Relaxed structures: Ta2ReS5Se

One point defect at a time was put into Ta2ReS5Se: S-on-Se antisite; Ta vacancy; S interstitial. The perfect cell has 36 atoms. Its lattice was held, and the atoms relaxed.

Ta2ReS5Se (Cm), relaxed in rVV10:
{"group": "Cm", "cell": {"a": 5.747, "b": 9.909, "c": 6.476, "beta": 106.43}, "sites": [["Re", "2a", 0.4928, 0, 0.9994], ["S", "2a", 0.4018, 0.5, 0.2461], ["S", "4b", 0.254, 0.1635, 0.7473], ["S", "4b", 0.4157, 0.1636, 0.2532], ["Se", "2a", 0.2348, 0.5, 0.7202], ["Ta", "4b", 0.001, 0.1682, 0.0002]]}

A neutral S-on-Se antisite in Ta2ReS5Se (Cm), 36-atom cell, relaxed in r2SCAN+D3(BJ):
36
Lattice="4.6616 4.8858 -6.1613 4.6616 -4.8858 -6.1613 -6.6702 -4.8858 -6.1815" pbc="T T T"
S 4.593 -3.292 -13.874
S 1.757 -1.594 -13.877
S 1.834 -4.886 -13.839
Ta -1.996 -8.147 -12.338
Ta 0.818 -6.529 -12.333
Re -1.967 -4.886 -12.329
Ta 0.818 -3.242 -12.333
Ta -1.996 -1.625 -12.338
Ta 3.65 -1.644 -12.326
Re 6.531 0 -12.315
S -1.072 -6.489 -10.787
S -1.072 -3.283 -10.787
S 4.59 -3.288 -10.778
S 1.741 -1.587 -10.789
S 7.438 -1.59 -10.775
S -1.011 0 -10.794
Se 1.821 -4.886 -10.628
Se 4.651 0 -10.622
S 0 -4.886 -7.666
S -2.904 -3.292 -7.716
S 2.77 -3.291 -7.701
S -0.069 -1.594 -7.713
S 5.597 -1.595 -7.699
S 2.837 0 -7.659
S 5.597 1.595 -7.699
S 2.77 3.291 -7.701
Re -3.83 -4.886 -6.178
Ta -1.012 -3.242 -6.165
Ta 1.824 -1.646 -6.158
Re -0.965 0 -6.159
Ta 1.824 1.646 -6.158
S -2.92 -3.299 -4.627
S 2.776 -3.295 -4.614
S -0.072 -1.598 -4.617
Se 2.829 0 -4.455
S 0.999 0 -1.541

A neutral S-on-Se antisite in Ta2ReS5Se (Cm), 36-atom cell, relaxed in rVV10:
36
Lattice="4.7219 4.9544 -6.1986 4.7219 -4.9544 -6.1986 -6.7712 -4.9544 -6.2301" pbc="T T T"
S 4.649 -3.336 -13.981
S 1.772 -1.618 -13.985
S 1.846 -4.954 -13.946
Ta -2.037 -8.261 -12.423
Ta 0.818 -6.621 -12.417
Re -2.007 -4.954 -12.415
Ta 0.818 -3.288 -12.417
Ta 3.689 -1.668 -12.408
Ta -2.037 -1.648 -12.423
Re 6.613 0 -12.393
S -1.041 0 -10.854
S -1.099 -6.582 -10.848
S -1.099 -3.326 -10.847
S 4.642 -3.332 -10.836
S 1.754 -1.611 -10.848
S 7.531 -1.615 -10.827
Se 1.831 -4.954 -10.675
Se 4.7 0 -10.666
S -2.95 -3.336 -7.786
S 2.807 -3.335 -7.766
S -0.073 -1.619 -7.782
S 5.673 -1.621 -7.76
S 5.673 1.621 -7.76
S 2.807 3.335 -7.766
S -0.006 -4.954 -7.731
S 2.87 0 -7.721
Re -3.891 -4.954 -6.223
Ta -1.033 -3.287 -6.21
Ta 1.845 -1.67 -6.2
Re -0.985 0 -6.205
Ta 1.845 1.67 -6.2
S -2.968 -3.343 -4.649
S 2.809 -3.34 -4.629
S -0.08 -1.622 -4.637
Se 2.859 0 -4.46
S 1.011 0 -1.563

A neutral Ta vacancy in Ta2ReS5Se (Cm), 36-atom cell, relaxed in r2SCAN+D3(BJ):
35
Lattice="4.6616 4.8858 -6.1613 4.6616 -4.8858 -6.1613 -6.6702 -4.8858 -6.1815" pbc="T T T"
S 4.559 -3.308 -13.875
S 1.882 -4.924 -13.849
S 1.729 -1.575 -13.79
Ta 0.837 -6.483 -12.392
Ta -2.008 -8.153 -12.34
Ta -1.991 -1.693 -12.324
Ta 3.615 -1.637 -12.327
Re 0.894 0.038 -12.279
Re 6.553 -0.006 -12.307
S -1.085 -6.432 -10.837
Se 1.816 -4.74 -10.768
S -1.116 -3.344 -10.83
S 4.581 -3.314 -10.796
S 7.434 -1.615 -10.777
S 1.792 -1.454 -10.736
Se -0.989 -0.016 -10.614
Se 4.66 0.005 -10.616
S -2.893 -3.286 -7.726
S 2.784 -3.314 -7.707
S -0.044 -1.643 -7.728
S 5.569 -1.598 -7.731
S 2.762 -0.027 -7.701
S 5.555 1.512 -7.687
S 2.785 3.29 -7.716
S 0.009 -4.894 -7.646
Ta -1.011 -3.229 -6.156
Ta 1.824 -1.668 -6.161
Re -0.944 -0.04 -6.177
Re 4.629 0.002 -6.209
Ta 1.824 1.638 -6.177
S 2.789 -3.298 -4.604
S -2.909 -3.18 -4.607
S -0.062 -1.615 -4.603
Se 2.801 -0.006 -4.46
S 1.057 -0.038 -1.476

A neutral Ta vacancy in Ta2ReS5Se (Cm), 36-atom cell, relaxed in rVV10:
35
Lattice="4.7219 4.9544 -6.1986 4.7219 -4.9544 -6.1986 -6.7712 -4.9544 -6.2301" pbc="T T T"
S 4.617 -3.351 -13.982
S 1.887 -4.971 -13.937
S 1.739 -1.604 -13.901
Ta 0.834 -6.57 -12.473
Ta -2.047 -8.266 -12.427
Ta -2.025 -1.721 -12.417
Ta 3.65 -1.666 -12.412
Re 0.891 0.031 -12.368
Re 6.633 -0.004 -12.387
S -1.112 -6.53 -10.895
S -1.131 -3.39 -10.898
S 4.638 -3.354 -10.853
Se 1.823 -4.811 -10.802
S 7.531 -1.639 -10.836
S 1.804 -1.489 -10.799
Se -1.022 -0.02 -10.666
Se 4.71 0.005 -10.663
S 2.818 -3.355 -7.771
S -2.941 -3.325 -7.795
S -0.05 -1.663 -7.793
S 5.648 -1.626 -7.792
S 2.8 -0.028 -7.762
S 5.636 1.536 -7.753
S 2.819 3.336 -7.783
S 0 -4.963 -7.711
Ta -1.032 -3.274 -6.201
Ta 1.844 -1.69 -6.201
Re -0.966 -0.035 -6.218
Re 4.698 0 -6.245
Ta 1.843 1.662 -6.221
S 2.821 -3.342 -4.621
S -2.959 -3.231 -4.632
S -0.071 -1.638 -4.622
Se 2.835 -0.006 -4.464
S 1.065 -0.037 -1.502

A neutral S interstitial in Ta2ReS5Se (Cm), 36-atom cell, relaxed in r2SCAN+D3(BJ):
37
Lattice="4.6616 4.8858 -6.1613 4.6616 -4.8858 -6.1613 -6.6702 -4.8858 -6.1815" pbc="T T T"
S 4.579 -3.215 -13.861
S 1.593 -4.696 -13.807
S 1.721 -1.565 -13.816
Re 3.544 -4.71 -12.351
Ta -1.95 -8.092 -12.269
Ta 0.78 -6.467 -12.287
Re -1.998 -4.856 -12.262
Ta -2.052 -1.611 -12.258
Ta 3.629 -1.632 -12.274
Re 0.845 0.03 -12.279
Re 6.527 -0.018 -12.293
Ta 0.756 -3.143 -12.212
S -1.071 -6.432 -10.716
S 4.566 -3.258 -10.732
S -1.141 -3.25 -10.696
S 7.375 -1.595 -10.719
S 1.77 -1.515 -10.71
Se 1.781 -4.845 -10.564
Se -1.008 0.057 -10.584
Se 4.643 0.087 -10.635
S 0.659 -2.253 -8.079
S -1.056 -1.291 -7.981
S -0.009 -5.013 -7.684
S 2.929 -3.402 -7.677
S -3.021 -3.314 -7.717
S 5.584 -1.543 -7.659
S 2.768 3.273 -7.665
S 2.857 0.038 -7.634
S 5.557 1.651 -7.615
Ta -1.021 -3.273 -6.309
Ta 1.972 -1.668 -6.16
Ta 1.797 1.651 -6.124
S -0.079 -1.54 -4.844
S 2.788 -3.31 -4.582
S -2.848 -3.226 -4.645
Se 2.776 0.006 -4.403
S 0.994 0.008 -1.439

A neutral S interstitial in Ta2ReS5Se (Cm), 36-atom cell, relaxed in rVV10:
37
Lattice="4.7219 4.9544 -6.1986 4.7219 -4.9544 -6.1986 -6.7712 -4.9544 -6.2301" pbc="T T T"
S 4.635 -3.262 -13.965
S 1.599 -4.761 -13.912
S 1.738 -1.59 -13.926
Ta -1.988 -8.203 -12.359
Ta 0.78 -6.557 -12.37
Re -2.038 -4.924 -12.35
Re 3.58 -4.771 -12.425
Ta 3.669 -1.658 -12.355
Ta -2.096 -1.634 -12.351
Re 0.845 0.029 -12.367
Re 6.609 -0.018 -12.37
Ta 0.753 -3.185 -12.298
S -1.099 -6.523 -10.778
S -1.172 -3.292 -10.764
S 4.62 -3.301 -10.784
S 7.468 -1.62 -10.774
S 1.782 -1.536 -10.774
Se 4.694 0.086 -10.677
Se 1.787 -4.911 -10.61
Se -1.039 0.06 -10.644
S 0.669 -2.286 -8.138
S -1.074 -1.314 -8.04
S -3.069 -3.36 -7.787
S -0.021 -5.084 -7.748
S 2.974 -3.451 -7.741
S 5.663 -1.565 -7.724
S 2.889 0.038 -7.696
S 5.63 1.678 -7.681
S 2.799 3.316 -7.732
Ta -1.046 -3.322 -6.349
Ta 2.001 -1.691 -6.195
Ta 1.815 1.673 -6.164
S -0.085 -1.564 -4.864
S -2.9 -3.27 -4.664
S 2.825 -3.357 -4.595
Se 2.807 0.007 -4.404
S 1.008 0.008 -1.466
